Relaxed structures from a DFT study of the Ga vacancy at the threading mixed (a+c) dislocation in GaN (P63mc)

They can include metastable forms and reference structures, such as a clean host or a free molecule. Learned potentials proposed many of the starting structures, and made any amorphous part.

The defect in the dipole's cell (Ga335N336, charge +3), relaxed in r2SCAN:
671
Lattice="19.2073 -19.3712 2.4399 18.9034 19.3712 -3.2153 0 0 10.3674" pbc="T T T"
N 16.95 11.989 -1.856
N 21.717 9.212 -1.75
N 23.336 11.994 -1.783
N 15.465 14.841 -1.796
N 20.167 11.981 -1.748
N 18.718 14.765 -1.657
N 21.915 14.761 -1.639
Ga 28.094 7.443 -1.489
Ga 13.675 10.146 -1.54
N 17.436 17.568 -1.453
Ga 15.297 7.279 -1.371
Ga 26.451 10.175 -1.358
N 20.617 17.533 -1.446
Ga 16.89 10.11 -1.263
Ga 15.334 12.935 -1.305
Ga 23.295 10.167 -1.158
Ga 24.931 12.926 -1.183
Ga 18.55 7.346 -1.121
Ga 21.763 7.392 -1.051
Ga 24.93 7.438 -1.143
Ga 20.111 10.133 -1.133
Ga 18.568 12.895 -1.122
Ga 21.767 12.91 -1.084
Ga 26.74 4.754 -1.03
Ga 17.147 15.692 -0.999
Ga 20.354 4.612 -0.883
Ga 23.554 4.657 -0.89
Ga 20.352 15.671 -0.944
Ga 35.323 0.988 -0.666
Ga 28.669 2.122 -0.691
N 32.273 4.806 -0.694
Ga 19.076 18.449 -0.732
Ga 32.202 1.29 -0.574
Ga 19.154 1.82 -0.605
Ga 22.321 1.866 -0.588
Ga 25.497 1.922 -0.615
Ga 30.319 -0.494 -0.441
Ga 21.065 -0.93 -0.276
Ga 24.228 -0.891 -0.28
Ga 27.372 -0.811 -0.288
Ga 33.952 3.838 -0.298
N 7.064 4.637 -0.295
Ga 12.853 0.54 -0.134
N 10.348 4.569 -0.118
N 8.852 7.387 -0.067
Ga 9.877 0.846 0.02
Ga 3.555 0.923 0.027
Ga 6.723 0.918 0.024
Ga 26.212 -3.644 0.059
N 10.518 10.196 0.107
N 31.311 -4.406 0.158
Ga 5.424 3.696 0.241
N 12.117 7.313 0.224
Ga 16.795 -3.796 0.301
Ga 29.491 -3.59 0.285
Ga 8.643 3.663 0.32
Ga 28.015 -6.404 0.381
N 13.725 4.397 0.409
Ga 7.196 6.462 0.441
N 13.719 10.168 0.432
N 27.963 7.468 0.466
Ga 11.923 3.57 0.553
Ga 10.421 6.403 0.638
N 15.332 7.274 0.601
N 26.393 10.193 0.587
Ga 31.272 -6.32 0.749
N 12.203 -4.76 0.707
N 16.914 10.117 0.702
N 15.365 12.965 0.663
Ga 15.4 -6.575 0.803
N 18.572 7.326 0.842
N 24.907 7.417 0.807
N 20.113 10.133 0.824
N 23.277 10.167 0.793
N 18.565 12.914 0.838
N 24.885 12.952 0.766
N 10.641 -7.428 0.873
N 17.14 4.498 0.941
N 26.637 4.714 0.92
N 21.767 7.376 0.903
Ga 12.077 9.188 0.874
N 21.743 12.928 0.869
N 33.46 -1.663 1.036
Ga 13.672 6.277 1.024
Ga 29.622 6.874 0.952
N 17.118 15.723 0.961
N 20.312 15.703 1.013
N 30.017 4.503 1.084
N 20.377 4.579 1.077
N 23.531 4.633 1.064
Ga 28.002 9.333 1.069
Ga 13.694 12.035 1.086
N 7.551 -7.387 1.241
Ga 13.847 -4.042 1.164
Ga 15.275 9.161 1.2
N 19.02 18.49 1.222
Ga 12.278 -6.563 1.313
N 9.22 -4.658 1.256
Ga 33.108 -3.56 1.265
N 35.338 1.028 1.29
N 28.683 2.017 1.277
N 31.064 4.15 1.269
N 32.218 1.354 1.375
N 16.024 1.631 1.354
N 19.189 1.777 1.355
N 22.365 1.838 1.372
N 25.551 1.905 1.36
Ga 16.952 6.393 1.418
Ga 26.492 6.556 1.414
Ga 18.506 9.196 1.419
Ga 24.867 9.267 1.375
Ga 16.93 11.974 1.36
Ga 15.444 14.789 1.413
Ga 10.702 -9.214 1.495
N 6.153 -4.605 1.49
N 30.258 -0.461 1.533
Ga 21.708 9.232 1.479
Ga 20.15 11.978 1.478
Ga 23.331 12.003 1.45
N 11.198 -1.977 1.551
Ga 15.607 3.503 1.591
N 34.067 3.884 1.648
Ga 20.186 6.451 1.576
Ga 23.36 6.495 1.57
Ga 18.697 14.741 1.563
Ga 21.894 14.752 1.59
N 4.885 -1.83 1.746
N 8.05 -1.845 1.671
N 14.765 -1.371 1.694
N 17.913 -1.06 1.723
N 21.095 -0.966 1.681
N 24.261 -0.917 1.676
N 27.371 -0.876 1.662
Ga 35.139 -0.859 1.732
Ga 27.868 3.607 1.715
Ga 9.159 -6.487 1.774
Ga 10.826 -3.81 1.835
N 12.838 0.571 1.796
Ga 18.811 3.648 1.763
Ga 21.985 3.697 1.811
Ga 25.074 3.747 1.769
Ga 17.418 17.524 1.771
Ga 20.591 17.512 1.781
Ga 32.105 -0.589 1.892
N 19.877 -3.753 2.016
N 23.039 -3.711 1.959
N 26.244 -3.68 2.021
N 3.581 0.943 1.982
N 6.748 0.942 1.978
N 9.893 0.886 1.971
N 19.846 -14.727 2.14
N 23.04 -14.729 2.094
Ga 7.758 -3.697 2.124
Ga 17.679 0.826 2.111
Ga 20.817 0.905 2.105
Ga 23.98 0.946 2.105
Ga 27.152 0.951 2.088
Ga 30.385 1.461 2.087
Ga 33.866 2.018 2.075
N 21.603 -11.987 2.233
N 24.81 -11.976 2.234
N 23.256 -9.232 2.244
N 21.617 -6.491 2.177
N 24.812 -6.466 2.177
N 16.773 -3.883 2.238
Ga 4.621 -3.686 2.246
N 29.511 -3.551 2.226
Ga 14.659 0.575 2.244
N 5.45 3.72 2.198
N 16.675 -14.666 2.292
N 20.075 -9.253 2.323
N 26.478 -9.206 2.319
N 18.465 -6.544 2.346
N 28.055 -6.405 2.345
N 8.674 3.699 2.282
N 18.435 -11.976 2.364
Ga 19.558 -1.889 2.444
Ga 22.718 -1.846 2.407
Ga 25.87 -1.818 2.431
Ga 29.035 -1.677 2.399
Ga 12.876 -1.391 2.395
Ga 9.699 -0.996 2.373
Ga 6.512 -0.925 2.437
N 7.219 6.484 2.401
Ga 19.594 -18.448 2.491
Ga 16.395 -2.035 2.524
Ga 3.338 -0.921 2.472
N 11.956 3.595 2.511
N 16.912 -9.264 2.567
N 10.457 6.425 2.604
Ga 21.441 -15.683 2.684
N 15.267 -11.947 2.652
N 15.336 -6.556 2.741
N 31.335 -6.305 2.725
Ga 21.49 -4.63 2.688
Ga 24.663 -4.601 2.685
Ga 11.561 1.699 2.707
Ga 2.036 1.847 2.701
Ga 8.379 1.819 2.712
Ga 5.203 1.852 2.691
Ga 32.802 4.8 2.68
Ga 18.265 -15.672 2.765
Ga 23.201 -12.913 2.823
Ga 23.227 -7.383 2.836
Ga 18.387 -4.689 2.843
Ga 27.929 -4.513 2.824
N 29.533 6.58 2.825
N 12.114 9.185 2.847
Ga 20.032 -12.924 2.886
Ga 21.68 -10.162 2.907
Ga 24.861 -10.137 2.899
Ga 20.08 -7.417 2.926
Ga 26.433 -7.343 2.907
Ga 7.086 4.61 2.926
Ga 28.075 -10.128 3.037
N 13.776 -9.225 2.964
N 13.727 -3.78 2.984
N 13.736 6.289 3.002
N 27.959 9.28 3.01
Ga 16.891 -12.889 3.073
Ga 18.534 -10.169 3.065
Ga 10.352 4.525 3.095
Ga 8.84 7.366 3.149
N 13.718 12.048 3.06
N 12.165 -11.86 3.163
Ga 16.961 -7.444 3.199
Ga 29.672 -7.295 3.157
N 33.092 -3.524 3.228
N 15.308 9.16 3.172
N 12.208 -6.518 3.253
Ga 15.319 -4.714 3.308
N 24.851 9.238 3.322
Ga 10.482 10.168 3.32
N 16.952 11.985 3.327
Ga 13.761 -12.878 3.416
Ga 15.395 -10.154 3.379
N 10.629 -9.193 3.439
Ga 31.353 -4.453 3.386
N 16.983 6.372 3.384
N 26.46 6.491 3.361
Ga 12.075 7.283 3.434
N 18.525 9.189 3.381
N 21.711 9.214 3.433
N 20.166 11.981 3.435
N 23.333 11.998 3.401
N 15.476 14.825 3.383
N 15.547 3.513 3.53
N 20.186 6.423 3.534
N 23.343 6.448 3.522
N 18.722 14.761 3.525
N 21.915 14.762 3.545
Ga 13.842 -7.42 3.638
N 28.001 3.718 3.557
Ga 13.758 4.409 3.645
Ga 13.675 10.141 3.644
N 9.096 -6.454 3.717
N 35.074 -0.819 3.683
N 18.776 3.616 3.722
N 25.047 3.68 3.717
N 20.619 17.532 3.737
N 17.443 17.557 3.728
Ga 12.283 -10.044 3.845
N 10.73 -3.733 3.77
N 21.949 3.651 3.766
Ga 29.236 5.047 3.784
Ga 15.294 7.278 3.812
Ga 27.976 7.565 3.771
Ga 26.425 10.208 3.84
N 32.002 -0.555 3.855
Ga 16.89 10.108 3.921
Ga 15.338 12.927 3.88
Ga 12.35 -4.709 3.953
N 27.167 0.981 4.039
N 33.848 2.059 4.012
N 30.549 2.157 4.021
Ga 24.884 7.452 4.047
Ga 23.284 10.173 4.029
Ga 24.924 12.937 4.004
Ga 10.706 -7.382 4.118
N 7.691 -3.653 4.07
N 17.636 0.785 4.061
N 20.776 0.858 4.059
N 23.947 0.898 4.058
Ga 18.543 7.346 4.063
Ga 21.745 7.395 4.135
Ga 20.107 10.134 4.052
Ga 18.569 12.892 4.062
Ga 21.765 12.913 4.1
N 4.567 -3.649 4.197
Ga 33.453 -1.739 4.228
N 14.624 0.546 4.177
Ga 17.083 4.548 4.154
Ga 26.495 4.745 4.249
Ga 17.155 15.685 4.186
Ga 20.353 15.671 4.24
N 28.946 -1.748 4.332
N 12.827 -1.328 4.331
N 9.64 -0.948 4.332
Ga 20.325 4.612 4.305
Ga 23.47 4.657 4.321
N 19.614 -18.424 4.446
N 19.515 -1.941 4.399
N 22.68 -1.892 4.362
N 25.853 -1.842 4.386
N 3.281 -0.882 4.426
N 6.452 -0.881 4.393
Ga 7.566 -7.359 4.48
Ga 9.248 -4.671 4.5
N 16.396 -2.114 4.475
Ga 35.357 0.961 4.524
N 32.471 4.726 4.536
Ga 19.079 18.448 4.451
N 21.465 -15.661 4.637
N 21.446 -4.667 4.64
N 24.647 -4.623 4.644
Ga 32.238 1.223 4.602
Ga 15.994 1.708 4.576
Ga 19.15 1.818 4.579
N 5.157 1.891 4.645
Ga 22.313 1.859 4.597
Ga 25.482 1.901 4.58
Ga 28.655 2.071 4.552
N 18.303 -15.646 4.713
Ga 6.143 -4.608 4.726
N 11.501 1.779 4.665
N 1.985 1.887 4.653
N 8.339 1.865 4.668
N 20.027 -12.904 4.836
N 23.211 -12.895 4.777
N 23.212 -7.392 4.79
N 18.314 -4.743 4.787
N 27.914 -4.575 4.799
Ga 11.146 -2.06 4.784
N 21.667 -10.156 4.858
N 24.866 -10.131 4.856
N 20.037 -7.433 4.873
N 26.435 -7.359 4.87
Ga 8.018 -1.872 4.898
Ga 14.738 -1.283 4.932
Ga 17.888 -0.999 4.946
Ga 21.062 -0.934 4.909
Ga 24.224 -0.903 4.909
Ga 30.446 -0.895 4.892
Ga 27.372 -0.822 4.934
Ga 34.142 3.757 4.918
N 7.067 4.637 4.888
N 16.873 -12.855 5.018
N 18.497 -10.163 5.01
N 28.1 -10.123 5.003
Ga 4.856 -1.847 4.974
Ga 12.853 0.539 5.05
N 16.89 -7.469 5.142
N 29.709 -7.307 5.131
N 10.349 4.569 5.066
N 8.853 7.387 5.116
Ga 18.091 -17.51 5.196
N 15.199 -4.805 5.245
Ga 19.861 -3.717 5.249
Ga 23.008 -3.689 5.186
Ga 26.21 -3.651 5.243
Ga 9.878 0.846 5.204
Ga 3.56 0.921 5.211
Ga 6.724 0.917 5.207
Ga 23.087 -14.755 5.322
N 15.334 -10.148 5.321
N 31.303 -4.425 5.334
N 10.518 10.194 5.291
Ga 19.93 -14.757 5.37
N 13.708 -12.805 5.382
Ga 21.616 -6.47 5.41
Ga 24.791 -6.447 5.404
Ga 5.43 3.695 5.425
Ga 31.053 3.75 5.4
N 12.118 7.312 5.408
Ga 16.841 -14.7 5.503
Ga 21.642 -11.997 5.465
Ga 24.823 -11.988 5.46
Ga 23.263 -9.226 5.473
Ga 26.461 -9.214 5.541
Ga 16.794 -3.797 5.485
Ga 29.485 -3.718 5.538
Ga 8.645 3.663 5.504
Ga 18.506 -11.988 5.602
Ga 20.107 -9.244 5.559
N 13.755 -7.468 5.577
Ga 18.49 -6.513 5.588
Ga 28.006 -6.427 5.564
N 13.723 4.398 5.592
N 29.52 4.877 5.577
Ga 7.198 6.462 5.625
N 13.721 10.166 5.617
Ga 11.924 3.571 5.738
N 28.002 7.492 5.694
N 12.184 -10.125 5.78
Ga 16.976 -9.262 5.809
Ga 10.421 6.403 5.822
N 15.333 7.273 5.786
N 26.405 10.193 5.781
N 15.37 12.96 5.848
Ga 15.392 -11.95 5.885
Ga 31.279 -6.339 5.935
N 12.203 -4.755 5.891
N 16.917 10.115 5.887
Ga 15.395 -6.574 5.988
N 18.574 7.324 6.026
N 24.906 7.42 5.987
N 20.116 10.131 6.009
N 23.279 10.168 5.978
N 18.567 12.914 6.022
N 24.887 12.953 5.952
N 10.637 -7.417 6.056
N 17.141 4.498 6.126
Ga 29.653 6.667 6.146
N 21.772 7.372 6.089
Ga 12.078 9.188 6.059
N 21.744 12.929 6.053
N 17.122 15.724 6.147
Ga 13.844 -9.244 6.217
N 33.467 -1.684 6.186
N 26.63 4.695 6.17
Ga 13.673 6.277 6.208
N 20.314 15.704 6.197
Ga 13.847 -4.037 6.349
N 20.38 4.578 6.265
N 23.548 4.623 6.269
Ga 28.022 9.321 6.279
Ga 13.696 12.033 6.273
Ga 12.3 -11.889 6.432
N 7.543 -7.369 6.422
N 9.219 -4.652 6.44
Ga 15.276 9.16 6.385
N 19.025 18.494 6.405
Ga 12.276 -6.556 6.499
Ga 33.144 -3.562 6.46
N 35.369 1.004 6.477
N 32.293 1.219 6.519
N 16.023 1.63 6.538
N 19.187 1.776 6.538
N 25.53 1.88 6.53
N 28.676 2.051 6.484
Ga 16.932 11.971 6.545
N 22.359 1.833 6.554
Ga 16.954 6.392 6.603
Ga 26.505 6.565 6.589
Ga 18.508 9.194 6.604
Ga 24.873 9.267 6.56
Ga 23.332 12.003 6.635
Ga 15.453 14.783 6.6
Ga 10.691 -9.197 6.684
N 6.151 -4.598 6.673
N 11.198 -1.974 6.735
N 30.317 -0.586 6.712
Ga 21.712 9.23 6.664
Ga 20.152 11.977 6.662
Ga 18.699 14.742 6.748
Ga 15.612 3.501 6.778
N 34.167 3.829 6.824
Ga 28.259 3.888 6.779
Ga 20.191 6.449 6.762
Ga 23.371 6.488 6.76
Ga 21.895 14.752 6.774
N 4.885 -1.828 6.93
N 8.05 -1.842 6.855
N 14.764 -1.373 6.878
N 17.912 -1.061 6.907
N 21.094 -0.968 6.866
N 24.257 -0.923 6.862
Ga 35.143 -0.874 6.914
N 27.393 -0.848 6.878
Ga 18.816 3.646 6.949
Ga 9.156 -6.478 6.96
Ga 10.826 -3.807 7.02
N 12.838 0.571 6.98
Ga 22.001 3.694 6.999
Ga 25.142 3.73 6.968
Ga 17.422 17.533 6.954
Ga 20.592 17.515 6.965
N 18.039 -17.461 7.147
N 23.037 -3.713 7.142
N 19.876 -3.755 7.2
N 26.245 -3.675 7.203
Ga 32.144 -0.618 7.16
N 3.584 0.943 7.166
N 6.749 0.943 7.161
N 9.894 0.887 7.155
N 19.873 -14.725 7.319
N 23.05 -14.728 7.276
Ga 7.757 -3.694 7.309
Ga 17.678 0.825 7.295
Ga 20.815 0.904 7.288
Ga 23.982 0.944 7.285
Ga 27.183 1.027 7.264
Ga 30.474 1.578 7.278
Ga 33.874 1.984 7.254
N 31.155 3.598 7.315
N 16.742 -14.664 7.443
N 21.609 -11.986 7.415
N 24.813 -11.976 7.417
N 23.257 -9.231 7.427
N 21.617 -6.492 7.361
N 24.812 -6.464 7.361
N 16.772 -3.884 7.422
Ga 4.62 -3.682 7.431
N 29.502 -3.59 7.45
Ga 14.659 0.575 7.428
N 5.454 3.721 7.382
N 18.446 -11.976 7.546
N 20.077 -9.253 7.506
N 26.478 -9.209 7.502
N 18.465 -6.546 7.531
N 28.05 -6.416 7.528
N 8.676 3.7 7.466
Ga 19.557 -1.891 7.628
Ga 22.718 -1.848 7.592
Ga 25.88 -1.803 7.607
Ga 29.045 -1.707 7.62
Ga 12.875 -1.389 7.579
Ga 9.699 -0.995 7.558
Ga 6.511 -0.923 7.621
N 7.221 6.485 7.585
Ga 19.607 -18.454 7.676
Ga 16.394 -2.037 7.708
Ga 3.338 -0.92 7.655
N 11.957 3.595 7.695
Ga 32.703 4.634 7.749
N 15.286 -11.959 7.826
N 16.914 -9.268 7.751
N 10.459 6.426 7.788
Ga 21.457 -15.684 7.869
N 15.336 -6.559 7.925
N 31.339 -6.31 7.911
Ga 21.489 -4.631 7.872
Ga 24.663 -4.596 7.868
Ga 11.561 1.7 7.891
Ga 2.04 1.847 7.885
Ga 8.379 1.82 7.896
Ga 5.205 1.853 7.875
Ga 18.313 -15.676 7.95
Ga 23.206 -12.913 8.007
Ga 23.228 -7.382 8.02
Ga 18.386 -4.69 8.027
Ga 27.906 -4.533 8.028
N 12.114 9.188 8.031
Ga 20.043 -12.923 8.071
Ga 21.683 -10.161 8.091
Ga 24.861 -10.138 8.083
Ga 20.08 -7.417 8.11
Ga 26.43 -7.349 8.094
Ga 7.088 4.611 8.11
N 29.63 6.492 8.072
Ga 18.538 -10.169 8.249
Ga 28.075 -10.129 8.221
N 13.778 -9.23 8.151
N 13.728 -3.78 8.17
N 13.738 6.29 8.186
N 27.99 9.232 8.215
N 13.714 12.055 8.246
Ga 16.912 -12.893 8.263
N 12.181 -11.874 8.343
Ga 29.673 -7.297 8.342
Ga 10.353 4.526 8.279
Ga 8.841 7.368 8.333
Ga 16.96 -7.447 8.383
N 12.211 -6.519 8.437
N 33.11 -3.538 8.411
N 15.308 9.162 8.356
Ga 15.319 -4.717 8.491
N 26.491 6.497 8.524
N 24.86 9.23 8.505
Ga 10.483 10.174 8.503
Ga 13.788 -12.85 8.641
Ga 15.398 -10.158 8.566
N 10.633 -9.193 8.62
Ga 31.373 -4.46 8.583
Ga 30.174 4.685 8.555
N 16.989 6.373 8.569
Ga 12.076 7.285 8.617
N 18.527 9.189 8.565
N 15.555 3.514 8.717
N 20.198 6.424 8.719
N 23.369 6.452 8.709
Ga 13.841 -7.427 8.822
N 28.431 3.909 8.829
Ga 13.764 4.411 8.83
N 9.099 -6.454 8.902
N 35.084 -0.815 8.87
N 18.795 3.619 8.909
N 25.191 3.709 8.913
Ga 12.274 -10.074 9.02
N 10.732 -3.732 8.954
N 21.999 3.661 8.954
Ga 12.35 -4.711 9.137
N 32.084 -0.57 9.088
N 17.639 0.788 9.245
N 20.782 0.865 9.243
N 23.954 0.916 9.246
N 27.153 1.032 9.224
N 30.325 1.374 9.201
N 33.805 2.097 9.202
Ga 10.709 -7.388 9.301
N 7.692 -3.653 9.254
Ga 17.094 4.55 9.338
N 4.569 -3.648 9.382
Ga 33.47 -1.748 9.435
N 14.626 0.547 9.361
N 22.684 -1.885 9.547
N 12.828 -1.327 9.515
N 9.64 -0.948 9.517
N 19.625 -18.427 9.63
N 19.517 -1.938 9.583
N 25.852 -1.835 9.56
N 28.994 -1.752 9.572
N 3.282 -0.88 9.609
N 6.452 -0.88 9.577
Ga 7.57 -7.36 9.667
Ga 9.249 -4.672 9.684
N 16.397 -2.113 9.658
N 21.474 -15.661 9.822
N 21.448 -4.664 9.824
N 24.648 -4.618 9.828
Ga 15.996 1.708 9.76
N 11.501 1.78 9.849
N 1.978 1.888 9.838
N 5.154 1.891 9.829
N 18.325 -15.647 9.899
Ga 6.144 -4.608 9.91
N 8.338 1.866 9.852
N 20.036 -12.904 10.02
N 23.216 -12.893 9.962
N 21.67 -10.154 10.042
N 24.87 -10.128 10.041
N 23.214 -7.39 9.974
N 18.315 -4.743 9.971
N 27.917 -4.556 9.991
Ga 11.146 -2.059 9.968
N 20.039 -7.433 10.057
N 26.441 -7.351 10.057
Ga 8.018 -1.872 10.082
Ga 14.739 -1.283 10.116
Ga 17.89 -0.998 10.129
N 16.891 -12.868 10.204
N 18.503 -10.165 10.193
N 28.102 -10.12 10.187
Ga 4.857 -1.846 10.159
N 16.892 -7.473 10.326
N 29.71 -7.3 10.314
Ga 18.1 -17.51 10.379
N 15.201 -4.805 10.429
Ga 19.862 -3.715 10.433
Ga 23.01 -3.685 10.369
Ga 23.09 -14.754 10.507
N 15.344 -10.169 10.507
Ga 19.937 -14.757 10.557
N 13.752 -12.861 10.564
Ga 21.645 -11.995 10.649
Ga 24.825 -11.986 10.644
Ga 21.618 -6.468 10.593
Ga 24.794 -6.443 10.587
Ga 16.849 -14.711 10.715
Ga 20.109 -9.244 10.743
Ga 23.265 -9.224 10.657
Ga 26.464 -9.208 10.725
Ga 18.511 -11.99 10.785
N 13.762 -7.468 10.761
Ga 18.491 -6.514 10.771
N 12.207 -10.123 10.961
Ga 16.977 -9.27 10.991
Ga 15.39 -11.987 11.072
Ga 13.858 -9.248 11.389
Ga 12.326 -11.9 11.566
N 18.021 -17.457 12.331
